Relaxed crystal structures

Cs3Mo2Cl9 (P-3m1), relaxed in r2SCAN+U+rVV10:
{"group": "P-3m1", "cell": {"a": 7.204, "c": 8.927}, "sites": [["Cs", "1a", 0, 0, 0], ["Cs", "2d", "1/3", "2/3", 0.6515], ["Mo", "2d", "1/3", "2/3", 0.1692], ["Cl", "3e", 0.5, 0, 0], ["Cl", "6i", 0.1735, 0.8265, 0.3186]]}

CuMoCl4 (Cmcm), relaxed in r2SCAN+U+rVV10:
{"group": "Cmcm", "cell": {"a": 7.029, "b": 9.832, "c": 7.492}, "sites": [["Mo", "4a", 0, 0, 0], ["Cu", "4c", 0, 0.3374, 0.25], ["Cl", "8f", 0, 0.2479, -0.0183], ["Cl", "8g", 0.2612, 0.5043, 0.25]]}

Cu3MoCl6 (P31m), relaxed in r2SCAN+U+rVV10:
{"group": "P31m", "cell": {"a": 6.241, "c": 6.334}, "sites": [["Mo", "1a", 0, 0, 0], ["Cl", "3c", 0.326, 0, 0.243], ["Cl", "3c", 0.667, 0, 0.7969], ["Cu", "3c", 0.7583, 0, 0.467]]}

Li3MoCl6 (P31m), relaxed in r2SCAN+U+rVV10:
{"group": "P31m", "cell": {"a": 6.46, "c": 6.097}, "sites": [["Mo", "1a", 0, 0, 0], ["Cl", "3c", 0.313, 0, 0.2651], ["Cl", "3c", 0.6787, 0, 0.8005], ["Li", "3c", 0.6571, 0, 0.4297]]}

CuMoCl4 (P21/c), relaxed in r2SCAN+U+rVV10:
{"group": "P2_1/c", "cell": {"a": 7.175, "b": 6.094, "c": 6.656, "beta": 115.07}, "sites": [["Mo", "2a", 0, 0, 0], ["Cu", "2d", 0.5, 0, 0.5], ["Cl", "4e", 0.8691, 0.174, 0.2541], ["Cl", "4e", 0.3436, 0.3344, 0.6876]]}

MoPoCl2 (Cm), relaxed in r2SCAN+U+rVV10:
{"group": "Cm", "cell": {"a": 6.977, "b": 10.218, "c": 6.374, "beta": 86.21}, "sites": [["Mo", "4b", 0, 0.1716, 0], ["Po", "4b", 0.6665, 0.1477, 0.291], ["Cl", "2a", 0.1528, 0, 0.218], ["Cl", "2a", 0.8915, 0, 0.7568], ["Cl", "4b", 0.8243, 0.3244, 0.7823]]}

MoPoCl2 (C2/m), relaxed in r2SCAN+U+rVV10:
{"group": "C2/m", "cell": {"a": 6.45, "b": 12.033, "c": 5.64, "beta": 95.98}, "sites": [["Mo", "4g", 0, 0.1728, 0], ["Po", "4i", 0.8378, 0, 0.2928], ["Cl", "8j", 0.8433, 0.3247, 0.2417]]}
